Relaxed structures from a DFT study of these cases:
- methoxo(methyl)bis(methylcyclopentadienyl)hafnium adsorbed on a full inhibitor layer of butanal (bound by butanal → C4H7O* + ½ H2; 4.0 per nm²) on bare W(110)
- the reaction Hf(MeCp)2Me(OMe) → C14H19HfO* + H* (by C-H scission; Hf(MeCp)2Me(OMe) = methoxo(methyl)bis(methylcyclopentadienyl)hafnium) at a full inhibitor layer of butanal (bound by butanal → C4H7O* + ½ H2; 4.0 per nm²) on bare W(110)
- the reaction [C4H7O]* + Hf(MeCp)2Me(OMe) → Me* + [C4H7O]Hf(MeCp)2(OMe)* (Hf(MeCp)2Me(OMe) = methoxo(methyl)bis(methylcyclopentadienyl)hafnium) at a full inhibitor layer of butanal (bound by butanal → C4H7O* + ½ H2; 4.0 per nm²) on bare W(110)
- the reaction Hf(MeCp)2Me(OMe) → Hf(MeCp)2(OMe)* + Me* (Hf(MeCp)2Me(OMe) = methoxo(methyl)bis(methylcyclopentadienyl)hafnium) at a full inhibitor layer of butanal (bound by butanal → C4H7O* + ½ H2; 4.0 per nm²) on bare W(110)
- methoxo(methyl)bis(methylcyclopentadienyl)hafnium adsorbed on a full inhibitor layer of butanal (bound by butanal → C4H7O* + ½ H2; 4.0 per nm²), less one molecule per cell, on bare W(110)
- the reaction [C4H7O]* + Hf(MeCp)2Me(OMe) → Me* + [C4H7O]Hf(MeCp)2(OMe)* (Hf(MeCp)2Me(OMe) = methoxo(methyl)bis(methylcyclopentadienyl)hafnium) at a full inhibitor layer of butanal (bound by butanal → C4H7O* + ½ H2; 4.0 per nm²), less one molecule per cell, on bare W(110)
- the reaction Hf(MeCp)2Me(OMe) → C14H19HfO* + H* (by C-H scission; Hf(MeCp)2Me(OMe) = methoxo(methyl)bis(methylcyclopentadienyl)hafnium) at a full inhibitor layer of butanal (bound by butanal → C4H7O* + ½ H2; 4.0 per nm²), less one molecule per cell, on bare W(110)
- the reaction Hf(MeCp)2Me(OMe) → Hf(MeCp)2(OMe)* + Me* (Hf(MeCp)2Me(OMe) = methoxo(methyl)bis(methylcyclopentadienyl)hafnium) at a full inhibitor layer of butanal (bound by butanal → C4H7O* + ½ H2; 4.0 per nm²), less one molecule per cell, on bare W(110)

They can include metastable forms and reference structures, such as a clean host or a free molecule. Learned potentials proposed many of the starting structures, and made any amorphous part.

A slab (C24H42O6W84), relaxed in r2SCAN+rVV10 with the first 42 atoms held:
156
Lattice="12.9382 0 0 -5.9863 11.47 0 0 0 25" pbc="T T F"
W 3.862 0.273 6
W 11.586 0.819 6
W 6.373 1.365 6
W 1.159 1.912 6
W 8.883 2.458 6
W 3.669 3.004 6
W -1.545 3.55 6
W 6.179 4.096 6
W 0.965 4.643 6
W 8.69 5.189 6
W 3.476 5.735 6
W -1.738 6.281 6
W 5.986 6.827 6
W 0.772 7.374 6
W 8.497 7.92 6
W 3.283 8.466 6
W -1.931 9.012 6
W 5.793 9.558 6
W 0.579 10.104 6
W -4.635 10.651 6
W 3.09 11.197 6
W 0 0 8.235
W 7.724 0.546 8.235
W 2.51 1.092 8.235
W 10.235 1.639 8.235
W 5.021 2.185 8.235
W -0.193 2.731 8.235
W 7.531 3.277 8.235
W 2.317 3.823 8.235
W 10.042 4.37 8.235
W 4.828 4.916 8.235
W -0.386 5.462 8.235
W 7.338 6.008 8.235
W 2.124 6.554 8.235
W -3.09 7.101 8.235
W 4.635 7.647 8.235
W -0.579 8.193 8.235
W 7.145 8.739 8.235
W 1.931 9.285 8.235
W -3.283 9.832 8.235
W 4.441 10.378 8.235
W -0.772 10.924 8.235
W 6.371 1.358 10.41
W -1.546 3.557 10.45
W 8.689 5.181 10.409
W 0.771 7.381 10.449
W -1.932 9.004 10.409
W 3.862 0.263 10.488
W 11.585 0.825 10.47
W 1.167 1.898 10.488
W 8.874 2.465 10.473
W 3.654 3.001 10.51
W 6.179 4.087 10.488
W 0.964 4.649 10.47
W 3.485 5.721 10.487
W -1.746 6.289 10.473
W 5.971 6.824 10.511
W 8.497 7.91 10.488
W 3.281 8.472 10.469
W 5.803 9.544 10.488
W 0.571 10.112 10.473
W -4.649 10.647 10.511
W 3.089 11.204 10.45
W 10.234 1.636 12.554
W 4.996 2.153 12.636
W 7.535 3.261 12.565
W -0.386 5.46 12.554
W 7.314 5.976 12.636
W -3.086 7.084 12.565
W 1.931 9.282 12.553
W -3.306 9.799 12.637
W -0.769 10.907 12.565
W 2.274 3.822 12.652
W 4.592 7.646 12.653
W 6.91 11.468 12.653
W 7.698 0.541 12.765
W 2.497 1.069 12.835
W -0.204 2.767 12.755
W 10.016 4.364 12.764
W 4.815 4.893 12.834
W 2.115 6.591 12.754
W -0.605 8.188 12.764
W 7.132 8.716 12.835
W 4.433 10.414 12.754
O 1.181 0.416 14.389
C 9.447 0.431 14.44
O 3.499 4.24 14.388
C -1.175 4.257 14.441
C 1.143 8.08 14.441
O 5.817 8.062 14.389
C 4.036 1.863 14.645
C 4.459 3.265 14.629
C 6.353 5.686 14.646
C 6.777 7.086 14.63
C -4.267 9.509 14.645
C -3.845 10.911 14.63
O 8.088 0.578 14.696
H 9.988 1.408 14.651
O 10.404 4.407 14.696
H -0.634 5.234 14.651
O -0.216 8.228 14.695
H 1.684 9.055 14.652
H 2.946 1.865 14.877
C -0.448 3.078 14.94
H 5.264 5.687 14.878
C 1.871 6.9 14.94
H 7.581 9.51 14.875
C 4.192 10.724 14.939
H -1.159 2.356 15.347
H 7.155 3.77 15.307
H 1.159 6.176 15.344
H -3.467 7.596 15.312
H 3.483 9.998 15.344
H -1.153 11.42 15.316
H 5.152 3.559 15.411
H 7.471 7.38 15.411
H -3.152 11.205 15.412
H 12 0.239 15.54
H 5.898 1.302 15.547
H 1.387 4.045 15.533
H 8.217 5.124 15.542
H 3.705 7.867 15.536
H -2.406 8.95 15.55
C 4.847 1.008 15.621
C 7.167 4.828 15.617
C -3.457 8.653 15.621
C 0.669 3.326 15.938
C 2.987 7.146 15.938
C 5.307 10.976 15.939
H 1.218 2.389 16.081
H 3.538 6.209 16.077
H 5.87 10.046 16.073
C 4.374 1.147 17.068
C 6.698 4.959 17.066
C -3.933 8.787 17.067
H 3.331 0.841 17.185
H 10.197 0.913 17.18
H 5.655 4.651 17.185
H -0.393 4.77 17.168
H 7.962 8.479 17.18
H 1.929 8.585 17.176
C 0.143 3.823 17.284
C 2.462 7.637 17.286
C 4.773 11.452 17.289
H 4.444 2.187 17.397
H 6.768 5.997 17.401
H -3.865 9.826 17.4
H 4.984 0.54 17.739
H -0.554 3.104 17.721
H 7.31 4.348 17.731
H 1.762 6.916 17.718
H -3.324 8.177 17.737
H 4.098 10.71 17.726
H 11.571 0.16 17.999
H 0.957 3.984 17.996
H 3.276 7.789 18

A slab (C38H62HfO7W84, net moment 0.8 μB), relaxed in r2SCAN+rVV10 with the first 42 atoms held:
192
Lattice="12.9382 0 0 -5.9863 11.47 0 0 0 30" pbc="T T F"
W 3.862 0.273 6
W 11.586 0.819 6
W 6.373 1.365 6
W 1.159 1.912 6
W 8.883 2.458 6
W 3.669 3.004 6
W -1.545 3.55 6
W 6.179 4.096 6
W 0.965 4.643 6
W 8.69 5.189 6
W 3.476 5.735 6
W -1.738 6.281 6
W 5.986 6.827 6
W 0.772 7.374 6
W 8.497 7.92 6
W 3.283 8.466 6
W -1.931 9.012 6
W 5.793 9.558 6
W 0.579 10.104 6
W -4.635 10.651 6
W 3.09 11.197 6
W 0 0 8.235
W 7.724 0.546 8.235
W 2.51 1.092 8.235
W 10.235 1.639 8.235
W 5.021 2.185 8.235
W -0.193 2.731 8.235
W 7.531 3.277 8.235
W 2.317 3.823 8.235
W 10.042 4.37 8.235
W 4.828 4.916 8.235
W -0.386 5.462 8.235
W 7.338 6.008 8.235
W 2.124 6.554 8.235
W -3.09 7.101 8.235
W 4.635 7.647 8.235
W -0.579 8.193 8.235
W 7.145 8.739 8.235
W 1.931 9.285 8.235
W -3.283 9.832 8.235
W 4.441 10.378 8.235
W -0.772 10.924 8.235
W 6.374 1.357 10.419
W 8.69 5.183 10.409
W 0.769 7.378 10.448
W -1.933 9.004 10.405
W 3.084 11.204 10.449
W 3.865 0.268 10.495
W 11.58 0.827 10.472
W 1.167 1.896 10.485
W 8.877 2.469 10.477
W 3.655 2.999 10.506
W -1.548 3.557 10.453
W 6.18 4.086 10.49
W 0.964 4.646 10.467
W 3.483 5.718 10.484
W -1.746 6.29 10.473
W 5.972 6.825 10.508
W 8.495 7.91 10.488
W 3.279 8.471 10.466
W 5.802 9.545 10.486
W 0.57 10.105 10.474
W -4.65 10.648 10.509
W 12.895 0 12.648
W 10.231 1.627 12.575
W 7.552 3.273 12.568
W 2.276 3.816 12.641
W -0.383 5.455 12.552
W 7.301 5.974 12.647
W -3.089 7.085 12.562
W 4.586 7.647 12.645
W 1.923 9.268 12.558
W -3.309 9.789 12.638
W -0.776 10.87 12.555
W 4.977 2.163 12.682
W 4.426 10.411 12.734
W 7.719 0.506 12.761
W 2.5 1.06 12.833
W -0.21 2.77 12.755
W 10.009 4.363 12.763
W 4.804 4.909 12.827
W 2.111 6.583 12.75
W -0.609 8.179 12.775
W 7.132 8.714 12.836
H 6.635 2.005 13.654
O 1.169 0.421 14.38
C -1.15 4.268 14.443
O 3.465 4.273 14.391
C 1.139 8.067 14.447
O 5.79 8.099 14.377
C 9.474 0.343 14.494
C 4.412 3.291 14.636
C 6.316 5.725 14.646
C 6.751 7.125 14.619
C -4.265 9.514 14.638
C -3.851 10.919 14.612
O 8.118 0.41 14.717
H 9.983 1.332 14.714
C 3.994 1.888 14.676
O 10.429 4.445 14.691
H -0.593 5.23 14.663
O -0.222 8.214 14.704
H 1.68 9.037 14.671
H 7.577 9.523 14.842
H 2.894 1.896 14.854
C -0.461 3.065 14.944
H 5.22 5.744 14.856
C 1.86 6.877 14.937
C 4.25 10.648 14.946
H -1.197 2.365 15.347
H 1.143 6.156 15.337
H 3.568 9.89 15.338
H 4.796 0.002 15.421
H 5.125 3.586 15.4
H 7.079 3.842 15.426
H 7.432 7.416 15.413
H -3.161 11.212 15.395
H -3.511 7.634 15.456
H 11.991 0.255 15.575
H 1.405 3.963 15.553
H 8.142 5.195 15.628
H 3.709 7.809 15.554
H -2.439 8.989 15.623
C 4.738 1.058 15.724
C 7.086 4.909 15.681
C -3.495 8.71 15.686
H 5.782 1.39 15.752
H 6.071 9.996 15.843
C 0.671 3.25 15.937
C 2.969 7.107 15.949
C 5.411 10.865 15.897
H 1.19 2.292 16.04
H 9.449 3.063 16.04
H 3.494 6.159 16.102
H 8.204 1.764 16.631
C 8.983 2.493 16.838
H 3.068 0.849 17.11
C 4.108 1.185 17.11
C 6.561 5.124 17.1
C -4.022 8.975 17.098
H -0.272 4.702 17.249
H 5.534 4.761 17.21
H 1.934 8.584 17.164
H 7.896 8.598 17.225
C 0.174 3.706 17.308
C 2.435 7.619 17.287
H -4.052 10.049 17.299
C 4.971 11.04 17.348
H 4.104 2.228 17.439
H 6.554 6.189 17.352
H 10.305 0.437 17.466
H 10.329 4.91 17.469
H -0.591 3.024 17.692
H 1.707 6.922 17.71
H 4.422 10.158 17.692
H 7.187 4.609 17.831
H 1.729 11.466 17.759
H 4.651 0.6 17.855
H 9.133 6.145 17.869
H -3.392 8.51 17.856
H 0.993 3.748 18.034
H 3.241 7.752 18.014
H 5.832 11.179 18.007
O 9.328 2.757 18.068
H -2.089 6.452 18.14
H 6.408 2.394 18.224
C -2.869 5.687 18.189
H 0.706 10.519 18.834
C 1.559 11.205 18.805
C 6.672 2.146 19.241
H 2.43 10.653 19.159
C 9.952 5.147 19.576
C 7.273 0.934 19.655
H -1.063 4.075 19.873
Hf 8.962 2.822 20.022
H 10.208 0.28 20.157
H 7.93 5.822 20.201
H 11.45 1.523 20.304
C -2.014 4.394 20.273
C 6.522 2.99 20.366
H 6.089 3.979 20.365
C 8.839 5.289 20.441
C 10.442 1.24 20.628
C 7.498 1.039 21.05
C 7.031 2.296 21.493
C 10.439 4.121 21.578
H 7.957 0.28 21.665
H 10.493 1.061 21.707
C 9.152 4.68 21.687
H 10.964 3.57 22.343
H 7.05 2.657 22.509
H 8.516 4.658 22.558

A slab (C24H42O6W84), relaxed in r2SCAN+rVV10 with the first 42 atoms held:
156
Lattice="12.9382 0 0 -5.9863 11.47 0 0 0 25" pbc="T T F"
W 3.862 0.273 6
W 11.586 0.819 6
W 6.373 1.365 6
W 1.159 1.912 6
W 8.883 2.458 6
W 3.669 3.004 6
W -1.545 3.55 6
W 6.179 4.096 6
W 0.965 4.643 6
W 8.69 5.189 6
W 3.476 5.735 6
W -1.738 6.281 6
W 5.986 6.827 6
W 0.772 7.374 6
W 8.497 7.92 6
W 3.283 8.466 6
W -1.931 9.012 6
W 5.793 9.558 6
W 0.579 10.104 6
W -4.635 10.651 6
W 3.09 11.197 6
W 0 0 8.235
W 7.724 0.546 8.235
W 2.51 1.092 8.235
W 10.235 1.639 8.235
W 5.021 2.185 8.235
W -0.193 2.731 8.235
W 7.531 3.277 8.235
W 2.317 3.823 8.235
W 10.042 4.37 8.235
W 4.828 4.916 8.235
W -0.386 5.462 8.235
W 7.338 6.008 8.235
W 2.124 6.554 8.235
W -3.09 7.101 8.235
W 4.635 7.647 8.235
W -0.579 8.193 8.235
W 7.145 8.739 8.235
W 1.931 9.285 8.235
W -3.283 9.832 8.235
W 4.441 10.378 8.235
W -0.772 10.924 8.235
W 6.371 1.357 10.408
W -1.546 3.558 10.449
W 8.689 5.182 10.408
W 0.771 7.381 10.449
W -1.932 9.005 10.41
W 3.862 0.262 10.488
W 11.585 0.823 10.47
W 1.167 1.897 10.488
W 8.874 2.466 10.472
W 3.655 3 10.51
W 6.18 4.086 10.487
W 0.964 4.648 10.469
W 3.485 5.72 10.487
W -1.746 6.289 10.473
W 5.971 6.824 10.51
W 8.496 7.911 10.488
W 3.282 8.474 10.471
W 5.8 9.545 10.491
W 0.571 10.112 10.474
W -4.649 10.647 10.51
W 3.09 11.202 10.453
W 10.23 1.642 12.55
W 4.994 2.152 12.635
W 7.534 3.262 12.563
W -0.387 5.458 12.553
W 7.316 5.972 12.635
W -3.085 7.084 12.565
W 1.936 9.283 12.556
W -3.311 9.8 12.638
W -0.771 10.906 12.564
W 2.274 3.82 12.652
W 4.59 7.644 12.651
W 6.911 11.468 12.654
W 7.693 0.542 12.761
W 2.497 1.068 12.836
W -0.203 2.766 12.753
W 10.016 4.365 12.766
W 4.812 4.892 12.834
W 2.114 6.59 12.753
W -0.603 8.187 12.762
W 7.134 8.716 12.83
W 4.438 10.42 12.778
O 1.183 0.412 14.394
C 9.423 0.462 14.423
O 3.499 4.236 14.388
C -1.172 4.251 14.443
C 1.145 8.074 14.443
O 5.819 8.055 14.376
H 9.954 1.451 14.62
C 4.034 1.859 14.643
C 4.46 3.259 14.628
C 6.355 5.682 14.644
C 6.78 7.082 14.625
C -3.843 10.906 14.632
O 8.066 0.611 14.693
O 10.406 4.396 14.696
H -0.633 5.227 14.654
O -0.214 8.228 14.694
H 1.693 9.045 14.658
C -4.27 9.505 14.654
H 2.943 1.863 14.876
C -0.439 3.073 14.938
H 5.263 5.687 14.871
C 1.864 6.888 14.937
H 7.585 9.501 14.908
C 4.19 10.788 14.967
H -1.141 2.336 15.333
H 7.15 3.769 15.32
H 1.145 6.167 15.333
H -3.446 7.585 15.273
H -1.163 11.41 15.306
H 5.151 3.551 15.412
H 7.469 7.381 15.409
H 3.483 10.054 15.364
H -3.148 11.2 15.412
H 5.891 1.287 15.549
H 1.394 4.042 15.536
H -2.378 8.939 15.484
C 4.84 0.997 15.617
C 7.159 4.827 15.625
H 8.21 5.123 15.559
H 3.678 7.865 15.572
C -3.424 8.64 15.593
H 6.184 11.435 15.582
C 0.677 3.32 15.936
C 2.976 7.114 15.944
H 3.544 6.184 16.047
C 5.239 11.122 16.032
H 1.227 2.383 16.073
H 5.799 9.071 16.47
H 10.871 0.513 16.617
C 5.477 9.969 16.998
C 4.36 1.132 17.061
C 6.674 4.968 17.068
C -3.833 8.75 17.061
H 3.3 0.883 17.16
H 5.628 4.664 17.176
H -0.386 4.754 17.177
H 8.083 8.402 17.227
H 1.903 8.487 17.244
C 0.152 3.808 17.286
C 2.437 7.535 17.31
H 4.483 2.159 17.415
H 6.743 6.008 17.397
H -3.785 9.789 17.397
H 4.556 9.72 17.531
H 4.929 0.477 17.724
H -0.542 3.084 17.72
H 7.276 4.359 17.745
H 1.735 6.791 17.696
H -3.165 8.161 17.692
H 6.236 10.228 17.74
H 0.968 3.964 17.996
H 3.242 7.65 18.039

A slab (C38H62HfO7W84), relaxed in r2SCAN+rVV10 with the first 42 atoms held:
192
Lattice="12.9382 0 0 -5.9863 11.47 0 0 0 30" pbc="T T F"
W 3.862 0.273 6
W 11.586 0.819 6
W 6.373 1.365 6
W 1.159 1.912 6
W 8.883 2.458 6
W 3.669 3.004 6
W -1.545 3.55 6
W 6.179 4.096 6
W 0.965 4.643 6
W 8.69 5.189 6
W 3.476 5.735 6
W -1.738 6.281 6
W 5.986 6.827 6
W 0.772 7.374 6
W 8.497 7.92 6
W 3.283 8.466 6
W -1.931 9.012 6
W 5.793 9.558 6
W 0.579 10.104 6
W -4.635 10.651 6
W 3.09 11.197 6
W 0 0 8.235
W 7.724 0.546 8.235
W 2.51 1.092 8.235
W 10.235 1.639 8.235
W 5.021 2.185 8.235
W -0.193 2.731 8.235
W 7.531 3.277 8.235
W 2.317 3.823 8.235
W 10.042 4.37 8.235
W 4.828 4.916 8.235
W -0.386 5.462 8.235
W 7.338 6.008 8.235
W 2.124 6.554 8.235
W -3.09 7.101 8.235
W 4.635 7.647 8.235
W -0.579 8.193 8.235
W 7.145 8.739 8.235
W 1.931 9.285 8.235
W -3.283 9.832 8.235
W 4.441 10.378 8.235
W -0.772 10.924 8.235
W 6.364 1.353 10.434
W 8.694 5.181 10.406
W -1.92 9.004 10.407
W 3.075 11.218 10.439
W 3.85 0.272 10.481
W 11.576 0.827 10.511
W 1.153 1.876 10.504
W 8.888 2.483 10.467
W 3.662 3 10.504
W -1.555 3.544 10.461
W 6.182 4.085 10.476
W 0.963 4.638 10.461
W 3.489 5.727 10.477
W -1.74 6.281 10.469
W 5.974 6.831 10.494
W 0.771 7.375 10.452
W 8.505 7.914 10.474
W 3.28 8.483 10.477
W 5.804 9.571 10.528
W 0.566 10.085 10.463
W -4.647 10.65 10.526
W -3.063 7.071 12.543
W 7.644 0.578 12.612
W 10.171 1.602 12.632
W 7.512 3.242 12.569
W 2.256 3.805 12.612
W -0.39 5.437 12.552
W 7.332 5.956 12.622
W 4.63 7.655 12.621
W 1.956 9.282 12.584
W -3.245 9.79 12.612
W -0.75 10.859 12.581
W 4.968 2.188 12.679
W 2.124 6.595 12.716
W 12.843 0.009 12.824
W 2.474 1.091 12.816
W -0.217 2.748 12.772
W 10.011 4.349 12.788
W 4.821 4.898 12.815
W -0.576 8.148 12.779
W 7.215 8.671 12.784
W 4.378 10.436 12.759
O 3.414 4.388 14.329
O 5.868 8.077 14.336
O 1.337 0.354 14.413
C -1.147 4.25 14.446
C 1.198 7.962 14.427
C 0.722 11.159 14.42
H 4.915 9.794 14.507
C 4.368 3.41 14.592
H -0.626 5.242 14.641
C 6.351 5.708 14.606
C 6.814 7.091 14.576
H 1.82 8.881 14.633
C -4.131 9.421 14.621
C -3.707 10.819 14.62
H -0.362 10.945 14.629
C 3.904 2.015 14.673
O 10.429 4.379 14.714
O -0.148 8.145 14.716
C 5.414 10.837 14.707
C 10.222 0.289 14.763
H 10.525 1.368 14.797
H 2.796 2.074 14.769
H 5.246 5.755 14.756
H 7.731 9.387 14.847
H 6.908 0.649 14.922
C 1.951 6.799 14.914
C -0.384 3.101 14.957
H 1.247 10.406 14.994
H -3.344 7.48 15.226
H 1.266 6.038 15.285
H -1.047 2.348 15.378
H 5.015 3.709 15.41
H 7.506 7.368 15.367
H -2.249 8.815 15.444
H -2.996 11.096 15.386
H 6.903 3.852 15.532
H 1.425 4.131 15.494
H 4.017 6.574 15.522
C -3.3 8.535 15.549
C 7.023 4.921 15.716
H 8.102 5.102 15.672
H 4.499 0.277 15.846
H 8.433 2.587 15.765
O 3.341 11.454 15.771
C 4.485 1.361 15.922
C 0.758 3.376 15.913
C 3.099 7.026 15.89
H 5.537 1.654 15.986
H 1.353 2.466 16
H 3.33 8.098 15.963
H 6.626 9.601 16.037
C 5.976 10.47 16.097
H 0.576 0.499 16.321
H 1.578 8.997 16.643
H 5.117 10.125 16.681
C 8.574 2.539 16.834
C 12.65 0.122 16.856
H 11.965 0.95 17.03
H 10.769 2.731 16.963
C -3.7 8.643 17.021
H -0.137 11.027 16.959
C 6.474 5.305 17.091
H 2.741 1.354 17.22
C 3.758 1.756 17.204
H 5.44 4.968 17.215
H 2.757 5.338 17.175
H 6.472 6.392 17.212
H 8.215 8.298 17.197
H 3.683 2.843 17.302
C 0.302 3.8 17.309
H -0.341 4.684 17.268
C 2.822 6.424 17.264
H -3.642 9.682 17.359
C 9.833 2.577 17.47
C 1.472 9.603 17.525
H -3.033 8.047 17.647
Hf 8.835 0.233 17.731
H 6.525 2.297 17.678
H 1.879 6.778 17.687
C 0.568 10.677 17.691
C 7.592 2.351 17.825
H -0.256 3.001 17.799
H 6.983 11.233 17.835
H 1.155 4.037 17.95
H 7.072 4.875 17.895
H 3.627 6.65 17.969
H 4.277 1.368 18.085
C 2.175 9.438 18.733
O 4.451 11.196 18.73
H 5.636 9.512 18.765
C 9.646 2.447 18.865
H 2.944 8.704 18.915
C 0.701 11.143 19.019
C 8.263 2.274 19.083
C 5.163 10.238 19.44
H 6.122 0.476 19.468
H 11.512 1.761 19.641
C 1.703 10.396 19.67
C 10.713 2.457 19.903
H 7.796 2.149 20.049
H -1.786 3.454 19.993
H 5.956 10.711 20.032
H 4.523 9.676 20.131
H 10.318 2.171 20.878
C 2.16 10.593 21.08
H 3.071 11.195 21.137
H 2.369 9.637 21.563
H 1.39 11.1 21.663

A slab (C38H62HfO7W84), relaxed in r2SCAN+rVV10 with the first 42 atoms held:
192
Lattice="12.9382 0 0 -5.9863 11.47 0 0 0 30" pbc="T T F"
W 3.862 0.273 6
W 11.586 0.819 6
W 6.373 1.365 6
W 1.159 1.912 6
W 8.883 2.458 6
W 3.669 3.004 6
W -1.545 3.55 6
W 6.179 4.096 6
W 0.965 4.643 6
W 8.69 5.189 6
W 3.476 5.735 6
W -1.738 6.281 6
W 5.986 6.827 6
W 0.772 7.374 6
W 8.497 7.92 6
W 3.283 8.466 6
W -1.931 9.012 6
W 5.793 9.558 6
W 0.579 10.104 6
W -4.635 10.651 6
W 3.09 11.197 6
W 0 0 8.235
W 7.724 0.546 8.235
W 2.51 1.092 8.235
W 10.235 1.639 8.235
W 5.021 2.185 8.235
W -0.193 2.731 8.235
W 7.531 3.277 8.235
W 2.317 3.823 8.235
W 10.042 4.37 8.235
W 4.828 4.916 8.235
W -0.386 5.462 8.235
W 7.338 6.008 8.235
W 2.124 6.554 8.235
W -3.09 7.101 8.235
W 4.635 7.647 8.235
W -0.579 8.193 8.235
W 7.145 8.739 8.235
W 1.931 9.285 8.235
W -3.283 9.832 8.235
W 4.441 10.378 8.235
W -0.772 10.924 8.235
W 11.604 0.845 10.449
W 6.391 1.361 10.431
W 8.682 5.181 10.422
W -1.937 9.008 10.416
W 3.865 0.265 10.491
W 1.175 1.9 10.49
W 8.894 2.484 10.472
W 3.665 2.998 10.515
W -1.546 3.56 10.456
W 6.177 4.095 10.488
W 0.962 4.65 10.467
W 3.482 5.72 10.482
W -1.747 6.292 10.475
W 5.974 6.826 10.51
W 0.764 7.383 10.456
W 8.49 7.915 10.488
W 3.261 8.452 10.46
W 5.796 9.559 10.492
W 0.559 10.086 10.469
W -4.644 10.65 10.514
W 3.102 11.2 10.457
W 12.871 0.015 12.64
W 7.698 0.523 12.611
W 10.219 1.637 12.585
W 7.589 3.248 12.612
W 2.272 3.823 12.641
W -0.387 5.469 12.562
W -3.098 7.097 12.559
W 4.584 7.645 12.632
W 1.956 9.32 12.604
W 4.432 10.404 12.592
W -0.765 10.918 12.578
W 4.996 2.139 12.665
W 7.309 5.968 12.668
W 2.103 6.6 12.746
W -3.312 9.806 12.652
W 2.492 1.072 12.838
W -0.206 2.784 12.758
W 10.041 4.412 12.783
W 4.817 4.902 12.818
W -0.595 8.198 12.781
W 7.134 8.72 12.849
C 8.541 1.775 14.287
O 1.161 0.441 14.388
O 3.476 4.264 14.364
O 5.759 8.136 14.379
C -1.183 4.245 14.462
C 1.16 8.073 14.458
H 9.617 1.791 14.623
C 4.442 3.3 14.62
C 6.728 7.163 14.615
C -3.87 10.932 14.639
C 4.021 1.897 14.665
H 8.146 2.724 14.721
O 10.39 4.376 14.716
H -0.65 5.214 14.697
C 6.307 5.756 14.663
O -0.201 8.237 14.712
H 1.726 9.038 14.695
C -4.304 9.531 14.651
H 5.206 5.771 14.833
H 8.096 0.948 14.884
H 2.929 1.897 14.883
C -0.447 3.056 14.936
C 1.858 6.867 14.935
H 7.536 9.563 14.855
H -1.148 2.298 15.297
H 1.13 6.154 15.329
H -3.504 7.618 15.319
H 4.614 11.319 15.349
H 5.119 3.612 15.409
H 7.404 7.455 15.408
H -3.188 11.224 15.435
H 4.789 0.027 15.501
H 5.873 1.379 15.599
H 6.983 3.917 15.596
H 1.36 4.036 15.591
H 3.624 7.887 15.611
C 4.818 1.106 15.704
H 8.088 5.251 15.746
C -3.549 8.664 15.661
H -2.504 8.99 15.682
C 7.023 4.995 15.779
H 3.651 6.148 15.836
C 3.01 7.029 15.906
C 0.65 3.288 15.959
H 1.216 2.358 16.075
C 4.552 11.461 16.446
H 12.706 0.066 16.569
H 10.402 1.068 16.603
H 6.022 9.938 16.858
H 3.443 9.637 17.019
C 3.383 10.722 16.997
C 5.884 11.007 17.036
C 4.361 1.405 17.131
H 7.755 8.38 17.079
C -4.149 8.732 17.065
H -0.453 4.664 17.234
H 5.398 4.976 17.228
C 6.441 5.298 17.159
H 3.333 1.065 17.302
H 4.379 2.48 17.326
C 0.095 3.721 17.316
C 2.544 7.173 17.35
H -0.395 8.502 17.257
H 6.462 6.37 17.369
H -4.164 9.762 17.431
H 8.187 0.935 17.468
H 1.907 8.05 17.479
C 2.282 11.311 17.475
H -0.598 2.971 17.71
H 1.973 6.29 17.654
H -3.573 8.132 17.77
H 5.016 0.915 17.853
H 7.005 4.791 17.945
H 0.896 3.858 18.049
H 3.393 7.278 18.031
O 1.215 10.665 17.96
H 5.918 11.173 18.116
H -2.01 10.416 18.203
C -0.726 8.6 18.281
C -1.564 9.624 18.783
H 7.083 1.753 19.322
H 0.32 6.939 19.316
C -0.35 7.785 19.366
H 9.661 1.061 19.695
Hf 0.662 10.083 19.792
C 6.947 1.119 20.186
C -1.725 9.414 20.173
O 2.182 8.981 20.269
H 4.731 1.066 20.408
H 3.835 7.79 20.419
H 2.286 6.934 20.514
C -0.957 8.284 20.549
C 9.457 0.603 20.662
C 5.706 0.749 20.749
H 3.944 11.089 20.669
C 2.807 7.861 20.793
H -2.325 10.015 20.839
C 7.988 0.491 20.911
H 9.935 1.212 21.434
C -0.011 11.364 21.85
C -0.852 7.686 21.915
H 2.851 7.91 21.89
C 1.387 11.21 21.945
H -1.548 6.85 22.027
H 0.151 7.303 22.111
H -0.743 10.92 22.506
H -1.093 8.415 22.691
H 1.909 10.59 22.659
